Relaxed point defects in Sr2In2O5 (Ima2)

Each is one defect in a periodic cell, named by the atoms that it adds and removes. Nearby atoms may have rearranged, and its site needn't be the most stable one. Unless it was free, the lattice is the bulk crystal's, which may come from another functional.

Fe in place of one In atom (FeIn19O50Sr20, atomic moments summing to 4.8 μB), loosely relaxed in r2SCAN:
90
Lattice="-7.9306 3.0332 8.7548 7.9306 3.0332 8.7548 -7.9306 9.0997 -2.9183" pbc="T T T"
O -2.19 3.485 -0.334
O -5.733 9.584 -0.292
In -7.929 9.088 -0.058
O -0.238 1.546 1.41
O -7.662 7.625 1.441
O -8.233 10.572 1.416
O -3.964 8.395 2.276
O -5.724 5.581 2.587
O -2.207 5.582 2.587
Sr -1.697 3.181 2.932
Sr -9.628 8.947 2.937
Sr -6.23 9.255 2.942
Sr -1.698 9.256 2.938
In -3.966 6.453 3.093
O 0.277 4.571 4.328
O -8.176 10.652 4.335
O -7.65 7.528 4.37
O -0.278 7.538 4.361
O -3.963 6.795 5.171
O -11.895 11.403 5.175
O 2.186 2.569 5.524
O -5.72 3.532 5.528
O -2.21 3.532 5.528
O -10.127 8.604 5.521
O -5.731 9.575 5.545
O -2.198 9.576 5.543
In -0.017 3.032 5.761
Sr -9.612 6.201 5.838
Sr 1.683 6.203 5.84
In -7.935 9.103 5.784
In 0.006 9.104 5.783
Sr -6.19 5.941 5.903
Sr -1.736 5.94 5.898
Sr -6.252 11.974 5.853
Sr -1.678 11.974 5.851
In -3.965 2.635 6.003
In 3.966 3.405 6.022
In -3.964 8.711 6.041
In -11.895 9.473 6.018
O -8.234 10.597 7.242
O -8.078 4.536 7.254
O 0.148 4.527 7.263
O -7.648 7.628 7.278
O -0.282 7.62 7.269
O 0.303 10.587 7.252
O 3.965 3.729 8.11
O -3.965 8.239 8.113
O -11.895 9.809 8.108
O 2.19 6.517 8.42
O -5.731 11.616 8.424
O -2.198 11.617 8.423
O -10.126 12.618 8.464
O -5.599 5.696 8.592
O -2.33 5.697 8.599
In -7.922 6.077 8.703
In -0.009 6.076 8.702
In -7.931 12.121 8.697
Sr -6.202 3.225 8.784
Sr -1.729 3.226 8.782
Sr -9.623 8.947 8.771
Sr 1.695 8.945 8.774
Sr -6.201 9.187 8.804
Sr -1.727 9.187 8.799
In 3.965 5.673 8.924
In -11.895 11.748 8.94
In -3.965 12.494 8.913
Fe -3.966 6.506 8.976
O 0.241 4.587 10.173
O -7.702 7.549 10.183
O -0.226 7.557 10.174
O -8.198 10.649 10.186
O -7.626 13.596 10.18
O -3.966 6.853 10.887
O 3.965 5.337 11.013
O -3.965 12.834 11.007
O -5.745 9.573 11.372
O -2.185 9.573 11.369
Sr -6.198 5.936 11.626
Sr -1.732 5.937 11.621
In -7.955 9.1 11.624
In 0.024 9.1 11.624
Sr 1.696 6.214 11.69
Sr -6.232 11.979 11.695
In -3.965 8.729 11.852
O -0.281 7.595 13.073
O -7.682 13.696 13.099
O -3.965 8.373 13.936
O -2.186 5.601 14.281
O -5.734 11.638 14.277
In 0.018 6.065 14.515

Fe in place of one In atom (FeIn19O50Sr20, charge +2, atomic moments summing to 2.9 μB), loosely relaxed in r2SCAN:
90
Lattice="-7.9306 3.0332 8.7548 7.9306 3.0332 8.7548 -7.9306 9.0997 -2.9183" pbc="T T T"
O -2.143 3.418 -0.166
O -5.94 9.387 -0.152
Fe -7.938 9.101 -0.047
O -7.782 7.788 1.242
O -8.083 10.406 1.249
O -0.13 1.351 1.56
O -3.953 8.39 2.287
O -5.783 5.677 2.537
O -2.193 5.592 2.62
Sr -1.696 3.191 2.891
Sr -9.634 8.96 2.899
Sr -6.224 9.237 2.885
Sr -1.704 9.248 2.945
In -3.976 6.442 3.093
O -7.663 7.587 4.241
O 0.26 4.519 4.309
O -8.204 10.629 4.251
O -0.235 7.524 4.366
O -3.963 6.77 5.184
O -11.88 11.426 5.197
O -2.155 3.418 5.45
O 2.184 2.542 5.491
O -5.731 3.507 5.531
O -10.112 8.601 5.547
O -5.742 9.57 5.502
O -2.194 9.608 5.61
In -7.922 9.098 5.744
In 0.026 3.04 5.774
Sr -6.225 5.917 5.85
Sr -1.706 5.878 5.842
In -0.042 9.109 5.799
Sr -9.636 6.193 5.912
Sr 1.708 6.239 5.859
Sr -6.222 11.98 5.872
Sr -1.701 12.02 5.883
In -3.956 2.654 6.026
In 3.952 3.412 6.023
In -3.978 8.707 6.012
In -11.87 9.489 6.016
O -7.691 7.594 7.229
O -8.15 10.604 7.224
O -8.173 4.48 7.345
O 0.246 4.546 7.251
O -0.255 7.716 7.319
O 0.124 10.789 7.391
O 3.954 3.747 8.111
O -3.977 8.392 8.109
O -11.888 9.799 8.114
O -2.193 5.597 8.402
O -5.665 11.656 8.441
O -10.189 12.607 8.447
O -5.729 5.555 8.541
O 2.18 6.545 8.459
O -1.993 11.852 8.604
In -7.879 6.048 8.708
In -0.02 6.088 8.708
Sr 1.695 8.943 8.73
In -7.927 12.13 8.704
Sr -6.229 3.142 8.81
Sr -1.696 3.195 8.779
Sr -9.62 8.914 8.766
Sr -6.226 9.254 8.779
Sr -1.725 9.309 8.767
In 3.941 5.676 8.949
In -3.946 6.463 8.948
In -11.928 11.701 8.965
In -3.937 12.567 8.987
O 0.231 4.611 10.213
O -7.672 7.469 10.206
O -0.284 7.595 10.179
O -8.179 10.613 10.153
O -7.688 13.581 10.225
O 3.954 5.367 11.045
O -3.952 6.766 11.042
O -3.98 12.833 11.065
O -2.192 9.593 11.322
O -5.735 9.566 11.392
In -7.921 9.08 11.616
In -0.036 9.096 11.62
Sr -6.208 5.861 11.684
Sr -1.704 5.908 11.731
Sr 1.689 6.251 11.705
Sr -6.234 11.972 11.733
In -3.953 8.707 11.86
O -0.234 7.637 13.148
O -7.67 13.693 13.175
O -3.961 8.388 13.953
O -2.187 5.601 14.313
O -5.782 11.734 14.431
In 0.008 6.057 14.567

Fe in place of one In atom (FeIn19O50Sr20, charge -2, atomic moments summing to 4.5 μB), loosely relaxed in r2SCAN:
90
Lattice="-7.9306 3.0332 8.7548 7.9306 3.0332 8.7548 -7.9306 9.0997 -2.9183" pbc="T T T"
O -2.159 3.51 -0.295
O -5.772 9.568 -0.251
In -7.993 9.075 -0.099
O -0.317 1.503 1.357
O -7.738 7.625 1.43
O -3.966 8.425 2.269
O -5.747 5.608 2.575
O -2.178 5.61 2.575
Sr -1.714 3.182 2.865
Sr -9.655 8.911 2.911
Sr -6.253 9.272 2.899
In -3.964 6.463 3.049
O -0.302 1.487 4.289
O 0.319 4.583 4.333
O -0.277 7.546 4.335
O -8.28 10.642 4.304
O -7.648 7.532 4.353
O -3.962 6.811 5.122
O -11.895 11.415 5.156
O -5.707 3.563 5.437
O -2.231 3.56 5.431
O -10.125 8.59 5.485
O -5.765 9.566 5.494
O -2.163 9.567 5.492
In -0.065 3.034 5.743
Sr -6.206 11.984 5.677
Sr -1.73 11.986 5.67
O 2.107 2.589 5.823
In 3.966 3.473 5.764
Sr -1.729 5.958 5.83
In -7.949 9.116 5.767
In 0.016 9.116 5.766
Sr -6.187 5.959 5.866
Sr -9.576 6.216 5.91
Sr 1.65 6.218 5.91
In -3.969 2.642 5.971
In -3.962 8.751 5.959
In -11.896 9.459 5.997
O 0.042 4.549 7.239
O -7.994 4.558 7.229
O -8.298 10.585 7.23
O 0.364 10.57 7.245
O -7.634 7.641 7.274
O -0.312 7.623 7.256
O 3.961 3.762 8.006
O -3.961 8.249 8.016
O -11.893 9.812 8.097
O 2.159 6.543 8.445
O -5.711 11.566 8.371
O -2.217 11.572 8.377
O -10.084 12.597 8.517
Fe -3.961 6.398 8.59
O -5.67 5.696 8.72
In -7.903 6.071 8.705
In -0.026 6.073 8.704
In -7.863 12.109 8.655
Sr -6.214 3.218 8.794
Sr -1.72 3.222 8.801
O -2.258 5.705 8.812
In 3.963 5.669 8.836
Sr -9.611 8.968 8.774
Sr 1.686 8.967 8.779
Sr -6.151 9.158 8.803
Sr -1.771 9.162 8.796
In -11.896 11.766 8.921
In -3.966 12.496 8.857
O 0.328 4.546 10.121
O -7.623 13.606 10.139
O -7.694 7.537 10.192
O -0.214 7.557 10.176
O -8.113 10.642 10.168
O 3.963 5.342 10.96
O -3.966 12.834 10.968
O -2.236 9.508 11.345
O -5.69 9.508 11.354
Sr -6.19 5.925 11.633
Sr -1.747 5.927 11.594
Sr 1.711 6.216 11.629
In -7.91 9.096 11.619
In -0.014 9.097 11.625
Sr -9.608 12.305 11.644
Sr -6.206 11.945 11.672
In -3.96 8.708 12.099
O -3.964 6.624 12.241
O -0.337 7.598 13.07
O -7.577 13.686 13.069
O -3.963 8.64 14.234
O -5.738 11.624 14.245
In 0.054 6.068 14.495
O -2.112 5.615 14.599

Mn in place of one In atom (In19MnO50Sr20, charge +4, atomic moments summing to 3.8 μB), loosely relaxed in r2SCAN:
90
Lattice="-7.9306 3.0332 8.7548 7.9306 3.0332 8.7548 -7.9306 9.0997 -2.9183" pbc="T T T"
O -5.746 9.607 -0.3
Sr -6.154 5.956 0.043
In -7.918 9.104 -0.048
O -0.21 1.58 1.433
O -7.655 7.619 1.423
O -8.166 10.576 1.442
O -3.965 8.4 2.268
O -5.736 5.576 2.614
O -2.195 5.576 2.612
Sr -9.637 8.946 2.944
Sr -1.753 3.167 3.02
Sr -6.213 9.268 2.951
Sr -1.717 9.267 2.951
In -3.965 6.461 3.077
O -7.679 7.552 4.333
O -0.251 7.552 4.333
O 0.232 4.589 4.358
O -8.131 10.652 4.385
O -3.965 6.753 5.167
O -11.895 11.41 5.196
O -10.116 8.607 5.528
O 2.157 2.607 5.576
O -5.739 3.479 5.563
O -2.192 3.479 5.56
O -5.746 9.524 5.669
O -2.183 9.523 5.667
In -0.02 3.035 5.806
Sr -6.218 5.905 5.813
Sr -1.712 5.905 5.815
Sr 1.743 6.198 5.794
In -7.951 9.069 5.805
In 0.023 9.07 5.805
Sr -6.214 11.937 5.88
Sr -1.714 11.937 5.88
In -3.965 2.606 6.029
In 3.966 3.402 6.035
In -3.964 8.648 5.998
In -11.895 9.478 6.014
O -7.976 4.531 7.317
O 0.044 4.532 7.317
O -7.594 7.565 7.264
O -0.336 7.566 7.264
O -8.221 10.566 7.278
O 0.292 10.566 7.279
O 3.966 3.734 8.114
O -11.896 9.853 8.095
O -3.965 8.105 8.189
O -10.163 6.554 8.353
O 2.233 6.554 8.354
O -5.759 11.655 8.447
O -2.171 11.655 8.445
O -10.114 12.64 8.452
O -5.369 5.729 8.619
O -2.561 5.729 8.615
In -8.087 6.098 8.707
In 0.157 6.098 8.707
In -7.942 12.137 8.707
Sr -6.2 3.193 8.794
Sr -1.73 3.193 8.794
Sr -9.706 8.99 8.797
Sr -6.253 9.232 8.768
Sr -1.675 9.232 8.767
In 3.966 5.659 8.941
In -11.895 11.785 8.932
In -3.964 12.496 8.928
Mn -3.965 6.548 8.987
O 0.214 4.613 10.189
O -7.691 7.536 10.169
O -0.239 7.536 10.17
O -8.204 10.652 10.177
O -7.695 13.609 10.198
O -3.964 6.887 10.702
O 3.966 5.337 11.013
O -3.965 12.814 11.015
O -5.778 9.545 11.341
O -2.152 9.546 11.339
In -7.965 9.088 11.609
In 0.035 9.089 11.609
Sr -6.235 5.939 11.682
Sr -1.693 5.938 11.684
Sr -6.222 11.979 11.699
Sr 1.753 6.2 11.775
In -3.964 8.811 11.789
O -0.23 7.623 13.113
O -7.728 13.685 13.139
O -3.964 8.313 13.819
O -2.157 5.639 14.33
O -5.745 11.64 14.284
Sr -1.743 9.233 14.548
In 0.021 6.068 14.561

Mn in place of one In atom (In19MnO50Sr20, charge +2, atomic moments summing to 1.9 μB), loosely relaxed in r2SCAN:
90
Lattice="-7.9306 3.0332 8.7548 7.9306 3.0332 8.7548 -7.9306 9.0997 -2.9183" pbc="T T T"
O -5.732 9.619 -0.303
In -7.918 9.099 -0.05
Sr -6.176 5.962 0.037
O -0.222 1.567 1.416
O -7.652 7.612 1.425
O -8.185 10.579 1.432
O -3.965 8.402 2.281
O -5.723 5.566 2.609
O -2.208 5.567 2.608
Sr -9.614 8.948 2.942
Sr -1.731 3.165 3.012
Sr -6.239 9.261 2.955
Sr -1.691 9.261 2.955
In -3.965 6.458 3.087
O -7.674 7.544 4.346
O -0.255 7.542 4.347
O 0.242 4.582 4.352
O -8.133 10.652 4.374
O -3.965 6.749 5.181
O -11.895 11.415 5.202
O -10.131 8.601 5.517
O 2.171 2.593 5.567
O -5.725 3.493 5.555
O -2.205 3.493 5.551
O -5.733 9.531 5.659
O -2.196 9.531 5.657
In -0.022 3.031 5.799
Sr -6.243 5.912 5.82
Sr -1.686 5.913 5.821
Sr 1.714 6.202 5.793
In -7.954 9.075 5.805
In 0.025 9.075 5.805
Sr -6.236 11.934 5.877
Sr -1.693 11.934 5.877
In -3.964 2.611 6.032
In 3.965 3.402 6.04
In -3.965 8.65 6.008
In -11.895 9.479 6.022
O -7.975 4.543 7.302
O 0.044 4.545 7.301
O -7.598 7.573 7.273
O -0.331 7.574 7.274
O -8.236 10.57 7.273
O 0.308 10.571 7.272
O 3.966 3.73 8.122
O -11.895 9.851 8.106
O -3.964 8.11 8.204
O -10.175 6.562 8.351
O 2.247 6.561 8.353
O -5.744 11.639 8.436
O -2.186 11.639 8.433
O -10.128 12.652 8.448
O -5.366 5.733 8.621
O -2.567 5.732 8.619
In -8.093 6.1 8.707
In 0.164 6.1 8.707
In -7.942 12.133 8.705
Sr -6.225 3.185 8.793
Sr -1.704 3.185 8.793
Sr -9.684 8.996 8.793
Sr -6.28 9.231 8.772
Sr -1.649 9.231 8.772
In 3.967 5.659 8.947
In -11.895 11.787 8.941
In -3.965 12.49 8.932
Mn -3.966 6.551 9
O 0.226 4.598 10.169
O -7.681 7.531 10.177
O -0.249 7.529 10.178
O -8.208 10.647 10.182
O -7.676 13.614 10.186
O -3.965 6.882 10.718
O 3.966 5.335 11.021
O -3.964 12.814 11.022
O -5.765 9.555 11.341
O -2.165 9.555 11.339
In -7.969 9.091 11.611
In 0.039 9.091 11.611
Sr -6.262 5.939 11.683
Sr -1.667 5.937 11.685
Sr -6.245 11.982 11.696
Sr 1.732 6.197 11.769
In -3.965 8.814 11.804
O -0.241 7.617 13.108
O -7.726 13.683 13.127
O -3.964 8.321 13.838
O -2.172 5.626 14.32
O -5.73 11.634 14.274
Sr -1.712 9.237 14.548
In 0.023 6.064 14.554

Mn in place of one In atom (In19MnO50Sr20, atomic moments summing to 3.8 μB), loosely relaxed in r2SCAN:
90
Lattice="-7.9306 3.0332 8.7548 7.9306 3.0332 8.7548 -7.9306 9.0997 -2.9183" pbc="T T T"
O -2.169 3.429 -0.203
O -5.703 9.47 -0.218
Sr -6.239 5.987 -0.011
Mn -7.931 9.096 -0.034
O -7.769 7.711 1.332
O -8.095 10.479 1.336
O -0.149 1.434 1.519
O -3.9 8.373 2.29
O -2.185 5.536 2.637
O -5.751 5.664 2.554
Sr -9.636 8.972 2.835
Sr -6.22 9.213 2.83
Sr 1.721 2.784 2.939
Sr -1.692 3.107 2.917
Sr -1.682 9.266 2.957
In -3.946 6.433 3.097
O 0.273 4.544 4.335
O -7.635 7.567 4.288
O -8.216 10.641 4.299
O -0.24 7.542 4.369
O -3.952 6.767 5.193
O -11.879 11.422 5.208
O 2.202 2.537 5.545
O -2.179 3.439 5.488
O -5.729 3.537 5.515
O -10.122 8.581 5.515
O -5.743 9.562 5.528
O -2.205 9.612 5.549
In -7.935 9.088 5.747
In 0.023 3.009 5.76
Sr -1.693 5.877 5.85
In -0.037 9.134 5.821
Sr -6.229 5.933 5.859
Sr -9.627 6.191 5.889
Sr 1.692 6.238 5.865
Sr -6.238 11.968 5.853
In -3.978 2.655 6.038
In 3.966 3.413 6.039
In -3.968 8.712 6.012
In -11.863 9.479 6.023
Sr -1.712 12.027 5.969
O 0.247 4.526 7.249
O -7.705 7.586 7.25
O -8.192 10.572 7.237
O -8.201 4.489 7.316
O -0.285 7.672 7.289
O 0.15 10.701 7.351
O 3.944 3.759 8.124
O -3.98 8.388 8.108
O -11.844 9.783 8.119
O -2.196 5.588 8.419
O 2.184 6.592 8.426
O -5.769 11.635 8.431
O -10.088 12.628 8.428
O -5.721 5.567 8.479
O -2.23 11.763 8.533
In -7.892 6.024 8.732
In -0.005 6.089 8.699
In -7.928 12.131 8.698
Sr -1.684 3.189 8.77
Sr -9.611 8.901 8.778
Sr -6.24 9.238 8.768
Sr -1.724 9.347 8.778
Sr -6.22 3.148 8.886
In -3.952 6.458 8.946
In -11.823 11.723 8.946
In 3.922 5.697 8.956
In -4.039 12.541 8.96
O 0.28 4.614 10.19
O -7.654 7.507 10.189
O -0.274 7.574 10.187
O -8.205 10.621 10.175
O -7.67 13.6 10.216
O 3.912 5.382 11.047
O -3.952 6.772 11.039
O -4.021 12.85 11.06
O -5.74 9.582 11.387
O -2.21 9.58 11.366
In -7.931 9.076 11.627
In -0.026 9.127 11.597
Sr -1.689 5.926 11.716
Sr 1.678 6.265 11.704
Sr -6.249 11.982 11.74
In -3.974 8.705 11.872
O -0.234 7.646 13.125
O -7.653 13.692 13.146
O -3.972 8.39 13.967
O -2.19 5.609 14.272
O -5.765 11.717 14.393
In 0.013 6.07 14.564

Mn in place of one In atom (In19MnO50Sr20, charge +1, atomic moments summing to 2.9 μB), loosely relaxed in r2SCAN:
90
Lattice="-7.9306 3.0332 8.7548 7.9306 3.0332 8.7548 -7.9306 9.0997 -2.9183" pbc="T T T"
O -2.154 3.428 -0.196
O -5.929 9.379 -0.137
Mn -7.936 9.101 -0.038
O -7.787 7.742 1.287
O -8.081 10.449 1.292
O -0.13 1.395 1.533
O -3.945 8.387 2.286
O -5.77 5.667 2.545
O -2.192 5.575 2.622
Sr 1.705 2.804 2.938
Sr -1.682 3.156 2.906
Sr -9.618 8.962 2.867
Sr -6.241 9.23 2.855
Sr -1.699 9.256 2.949
In -3.967 6.441 3.095
O 0.263 4.536 4.324
O -7.657 7.576 4.268
O -8.213 10.634 4.279
O -0.244 7.537 4.361
O -3.959 6.768 5.189
O -11.887 11.428 5.203
O 2.198 2.542 5.513
O -2.165 3.432 5.47
O -5.728 3.512 5.514
O -5.742 9.569 5.51
O -10.114 8.601 5.553
O -2.203 9.616 5.589
In -7.923 9.095 5.748
In 0.024 3.018 5.765
Sr -1.697 5.877 5.844
In -0.04 9.126 5.808
Sr -6.231 5.917 5.853
Sr -9.628 6.197 5.899
Sr 1.699 6.24 5.859
Sr -6.225 11.974 5.864
Sr -1.686 12.028 5.911
In -3.962 2.652 6.03
In 3.962 3.414 6.031
In -3.975 8.71 6.012
In -11.874 9.487 6.016
O -7.689 7.594 7.242
O -8.152 10.597 7.234
O -8.177 4.488 7.321
O 0.25 4.531 7.253
O -0.259 7.693 7.302
O 0.127 10.745 7.365
O 3.958 3.745 8.12
O -3.974 8.398 8.111
O -11.888 9.8 8.113
O -2.195 5.591 8.407
O -5.673 11.654 8.443
O -10.182 12.609 8.44
O -5.72 5.556 8.52
O 2.182 6.557 8.455
O -2.003 11.858 8.614
In -7.885 6.033 8.721
In -0.015 6.086 8.702
Sr 1.68 8.977 8.736
In -7.927 12.13 8.702
Sr -6.245 3.142 8.835
Sr -1.691 3.189 8.772
Sr -9.62 8.909 8.769
Sr -6.231 9.25 8.782
Sr -1.71 9.333 8.771
In 3.941 5.681 8.948
In -3.946 6.466 8.948
In -11.928 11.713 8.958
In -3.934 12.554 8.978
O 0.238 4.605 10.205
O -7.671 7.487 10.2
O -0.283 7.582 10.181
O -8.184 10.618 10.158
O -7.687 13.587 10.213
O 3.954 5.365 11.042
O -3.959 6.758 11.044
O -3.984 12.835 11.062
O -2.207 9.586 11.339
O -5.738 9.571 11.391
In -7.926 9.079 11.62
In -0.031 9.116 11.602
Sr -1.699 5.914 11.718
Sr 1.689 6.256 11.698
Sr -6.238 11.975 11.733
In -3.964 8.699 11.866
O -0.229 7.64 13.13
O -7.666 13.693 13.152
O -3.965 8.391 13.962
O -2.187 5.604 14.291
O -5.776 11.725 14.398
In 0.009 6.063 14.558

Mn in place of one In atom (In19MnO50Sr20, charge +3, atomic moments summing to 1 μB), loosely relaxed in r2SCAN:
90
Lattice="-7.9306 3.0332 8.7548 7.9306 3.0332 8.7548 -7.9306 9.0997 -2.9183" pbc="T T T"
O -5.74 9.608 -0.3
In -7.921 9.101 -0.051
Sr -6.17 5.951 0.039
O -0.215 1.575 1.423
O -7.657 7.615 1.424
O -8.172 10.579 1.434
O -3.964 8.406 2.279
O -5.73 5.58 2.616
O -2.2 5.58 2.614
Sr -9.625 8.944 2.939
Sr -6.229 9.267 2.944
Sr -1.701 9.267 2.945
Sr -1.735 3.172 3.007
In -3.965 6.464 3.082
O -7.677 7.552 4.338
O -0.253 7.552 4.338
O 0.236 4.591 4.355
O -8.139 10.652 4.376
O -3.965 6.752 5.177
O -11.895 11.411 5.202
O -10.124 8.605 5.52
O 2.167 2.599 5.576
O -5.734 3.484 5.552
O -2.196 3.483 5.551
O -5.739 9.53 5.669
O -2.191 9.53 5.666
In -0.016 3.034 5.801
Sr -6.234 5.914 5.812
Sr -1.695 5.914 5.812
Sr 1.725 6.199 5.802
In -7.953 9.073 5.804
In 0.024 9.073 5.804
Sr -6.225 11.943 5.876
Sr -1.703 11.942 5.877
In -3.965 2.611 6.034
In 3.966 3.406 6.039
In -3.965 8.649 6.006
In -11.896 9.473 6.018
O -7.99 4.537 7.305
O 0.058 4.537 7.306
O -7.598 7.567 7.267
O -0.332 7.567 7.267
O -8.224 10.564 7.278
O 0.295 10.563 7.279
O 3.967 3.731 8.122
O -11.895 9.853 8.1
O -3.965 8.104 8.205
O -10.171 6.556 8.351
O 2.241 6.557 8.352
O -5.75 11.652 8.439
O -2.181 11.652 8.437
O -10.12 12.641 8.452
O -5.371 5.712 8.622
O -2.561 5.712 8.619
In -8.095 6.096 8.705
In 0.166 6.096 8.705
In -7.939 12.135 8.703
Sr -6.216 3.184 8.799
Sr -1.713 3.185 8.798
Sr -9.689 8.983 8.794
Sr -6.269 9.237 8.766
Sr -1.66 9.237 8.766
In 3.966 5.66 8.945
In -11.895 11.785 8.941
In -3.965 12.497 8.929
Mn -3.965 6.539 9.002
O 0.219 4.608 10.178
O -7.686 7.536 10.17
O -0.243 7.535 10.171
O -8.203 10.648 10.178
O -7.689 13.613 10.188
O -3.964 6.873 10.725
O 3.966 5.342 11.021
O -3.964 12.818 11.019
O -5.769 9.546 11.341
O -2.16 9.545 11.339
In -7.965 9.092 11.609
In 0.035 9.092 11.609
Sr -6.253 5.939 11.688
Sr -1.677 5.939 11.688
Sr -6.235 11.978 11.694
Sr 1.737 6.205 11.762
In -3.965 8.806 11.803
O -0.234 7.625 13.11
O -7.72 13.684 13.13
O -3.964 8.323 13.836
O -2.167 5.632 14.328
O -5.737 11.637 14.276
In 0.017 6.067 14.556
Sr -1.723 9.235 14.556

Mn in place of one In atom (In19MnO50Sr20, charge -2, atomic moments summing to 4 μB), loosely relaxed in r2SCAN:
90
Lattice="-7.9306 3.0332 8.7548 7.9306 3.0332 8.7548 -7.9306 9.0997 -2.9183" pbc="T T T"
O -5.758 9.58 -0.286
In -7.96 9.082 -0.052
O -0.33 1.541 1.431
O -8.27 10.56 1.432
O -7.654 7.628 1.451
O -3.965 8.402 2.278
O -5.719 5.588 2.589
O -2.21 5.585 2.585
In -7.898 6.068 2.882
Sr -9.642 8.934 2.944
Sr -6.227 9.255 2.935
Sr -1.702 9.252 2.937
Sr -1.707 3.185 2.952
In -3.962 6.462 3.115
O 0.292 4.563 4.321
O -8.196 10.654 4.331
O -7.643 7.53 4.38
O -0.286 7.526 4.383
O -3.967 6.801 5.192
O -11.895 11.43 5.198
O 2.185 2.549 5.521
O -5.727 3.556 5.549
O -2.202 3.556 5.547
O -10.125 8.612 5.503
O -5.743 9.578 5.498
O -2.186 9.579 5.497
In -0.002 3.034 5.758
Sr -9.615 6.208 5.843
Sr 1.686 6.209 5.841
In -7.935 9.115 5.786
In 0.005 9.114 5.786
Sr -6.236 11.968 5.848
Sr -1.694 11.97 5.849
In -3.964 2.649 6.016
In 3.967 3.398 6.011
Sr -6.189 5.956 5.972
Sr -1.743 5.957 5.971
In -3.964 8.745 6.05
In -11.894 9.482 6.017
O -8.248 10.605 7.244
O 0.319 10.607 7.241
O -8.169 4.517 7.253
O 0.239 4.519 7.251
O -7.674 7.648 7.285
O -0.256 7.65 7.287
O 3.965 3.722 8.116
O -3.964 8.302 8.088
O -11.896 9.821 8.112
O -10.13 6.549 8.41
O 2.2 6.548 8.413
O -5.725 11.572 8.432
O -2.204 11.57 8.429
O -10.102 12.615 8.467
O -5.785 5.671 8.608
O -2.145 5.669 8.602
In -7.956 6.063 8.707
In 0.026 6.063 8.708
In -7.9 12.115 8.704
Sr -6.218 3.24 8.778
Sr -1.711 3.239 8.78
Sr -9.621 8.964 8.779
Sr 1.69 8.963 8.779
Sr -6.162 9.137 8.829
Sr -1.768 9.136 8.831
In 3.966 5.676 8.925
Mn -3.964 6.361 8.942
In -11.894 11.77 8.937
In -3.963 12.473 8.918
O 0.331 4.572 10.185
O -7.732 7.556 10.19
O -0.198 7.554 10.192
O -8.206 10.663 10.207
O -7.59 13.597 10.184
O 3.966 5.328 11.025
O -3.965 6.802 11.024
O -3.966 12.841 11.018
O -5.746 9.558 11.396
O -2.182 9.56 11.394
Sr -6.196 5.934 11.6
Sr -1.733 5.936 11.601
In -7.962 9.102 11.637
Sr 1.708 6.22 11.704
Sr -6.221 11.965 11.699
In -3.964 8.688 11.889
O -0.289 7.599 13.079
O -7.665 13.685 13.084
O -3.965 8.399 13.997
O -2.184 5.58 14.272
O -5.735 11.647 14.261
In 0.004 6.067 14.514

Mn in place of one In atom (In19MnO50Sr20, charge -1, atomic moments summing to 4.6 μB), loosely relaxed in r2SCAN:
90
Lattice="-7.9306 3.0332 8.7548 7.9306 3.0332 8.7548 -7.9306 9.0997 -2.9183" pbc="T T T"
O -2.207 3.512 -0.337
O -5.751 9.572 -0.286
In -7.96 9.082 -0.052
O -0.33 1.539 1.432
O -7.661 7.626 1.447
O -8.259 10.562 1.43
O -3.963 8.397 2.271
O -5.714 5.592 2.591
O -2.215 5.591 2.587
In -7.898 6.068 2.881
Sr -9.637 8.931 2.94
Sr -6.228 9.256 2.933
Sr -1.699 9.256 2.935
Sr -1.702 3.19 2.95
In -3.964 6.465 3.117
O 0.28 4.562 4.321
O -8.188 10.652 4.328
O -7.65 7.532 4.377
O -0.28 7.529 4.38
O -3.966 6.802 5.188
O -11.897 11.428 5.194
O 2.194 2.552 5.526
O -10.131 8.621 5.507
O -5.735 9.571 5.501
O -2.194 9.573 5.498
O -5.723 3.548 5.556
O -2.206 3.551 5.552
In 0.002 3.032 5.758
Sr -9.614 6.215 5.839
Sr 1.682 6.218 5.838
In -7.932 9.115 5.785
In 0.002 9.114 5.784
Sr -6.237 11.961 5.846
Sr -1.692 11.963 5.847
In -3.963 2.652 6.021
In 3.967 3.407 6.011
Sr -6.194 5.953 5.968
Sr -1.737 5.956 5.969
In -11.893 9.488 6.018
In -3.964 8.736 6.06
O 0.243 4.519 7.249
O -8.232 10.605 7.243
O 0.306 10.608 7.24
O -8.174 4.516 7.251
O -7.688 7.645 7.282
O -0.242 7.649 7.285
O 3.966 3.728 8.113
O -3.964 8.307 8.093
O -11.897 9.829 8.104
O 2.209 6.544 8.419
O -5.718 11.58 8.444
O -2.211 11.578 8.441
O -10.108 12.606 8.466
O -5.789 5.675 8.61
O -2.141 5.672 8.605
In -7.956 6.061 8.706
In 0.027 6.063 8.706
In -7.899 12.115 8.703
Sr -6.228 3.245 8.778
Sr -1.704 3.238 8.778
Sr -9.619 8.962 8.773
Sr 1.687 8.959 8.775
Sr -6.164 9.139 8.83
Sr -1.765 9.138 8.832
In 3.967 5.672 8.926
Mn -3.964 6.363 8.944
In -11.894 11.768 8.939
In -3.963 12.479 8.922
O 0.328 4.569 10.183
O -7.741 7.559 10.187
O -0.19 7.555 10.19
O -8.2 10.661 10.203
O -7.6 13.599 10.182
O 3.966 5.322 11.019
O -3.965 6.794 11.034
O -3.967 12.855 11.014
O -5.742 9.555 11.407
O -2.188 9.557 11.405
Sr -6.202 5.93 11.592
Sr -1.729 5.931 11.596
In -7.962 9.102 11.636
Sr 1.704 6.225 11.701
Sr -6.226 11.961 11.694
In -3.964 8.678 11.89
O -0.277 7.598 13.079
O -7.67 13.682 13.082
O -3.966 8.4 13.998
O -2.193 5.584 14.277
O -5.728 11.657 14.264
In -0.001 6.066 14.514
